Relaxed structures from a DFT study of the aqueous cleavage of the Si-Cl bond of SiCl(OH)2-Cl by OH⁻; 3 further explicit waters

They can include metastable forms and fragments. Learned potentials proposed many of the starting structures.

The reactants' complex (2 Cl, 9 H, 6 O and 1 Si atoms, charge -1, singlet), relaxed in B3LYP-D4 in a continuum of water:
18
pbc="F F F"
O 0.516 -1.639 -1.651
Si 1.527 -0.372 -1.48
O 1.672 0.256 -0.049
Cl 3.352 -1.06 -2.254
Cl 0.918 1.086 -2.876
O -1.352 -1.696 0.244
O 0.728 -1.173 2.006
O -2.349 0.854 -0.082
O -0.062 2.127 0.684
H -0.229 -1.696 -0.978
H 0.625 1.461 0.387
H -0.723 -1.572 0.994
H 1.131 -0.619 1.278
H 0.518 -0.547 2.715
H -3.051 1.099 0.54
H -1.787 -0.814 0.147
H 0.123 2.929 0.173
H -1.556 1.378 0.204

The products' complex (2 Cl, 9 H, 6 O and 1 Si atoms, charge -1, singlet), relaxed in B3LYP-D4 in a continuum of water:
18
pbc="F F F"
O 2.157 0.174 0.049
Si 1.227 0.831 1.209
O 0.399 -0.287 2.047
Cl 2.533 1.728 2.556
Cl -1.759 -1.29 -1.716
O 1.225 -2.012 -1.136
O 0.277 2.025 0.648
O -0.748 1.665 -1.778
O -2.122 -0.707 1.329
H 1.83 -0.668 -0.384
H 0.269 -1.838 -1.317
H 1.23 -2.774 -0.536
H -0.096 1.918 -0.275
H -2.071 -0.879 0.357
H -0.564 -0.43 1.81
H -1.066 0.729 -1.812
H -2.659 0.096 1.412
H -0.064 1.719 -2.463

An intermediate (2 Cl, 9 H, 6 O and 1 Si atoms, charge -1, singlet), relaxed in B3LYP-D4 in a continuum of water:
18
pbc="F F F"
O 1.41 2.297 -0.977
Si 0.511 0.916 -1.184
O -0.944 0.604 -0.662
Cl 1.56 -0.666 -2.159
Cl -0.188 1.778 -3.296
O -1.644 1.135 1.854
O -1.685 -1.866 -0.203
O 0.485 -1.906 1.393
O 1.312 0.38 0.497
H 1.344 2.898 -1.735
H -0.949 0.755 2.41
H -1.348 0.94 0.919
H -1.573 -2.39 -1.01
H -1.429 -0.923 -0.458
H 0.192 -1.842 2.315
H -0.347 -2.017 0.857
H 2.28 0.424 0.563
H 1.014 -0.518 0.875
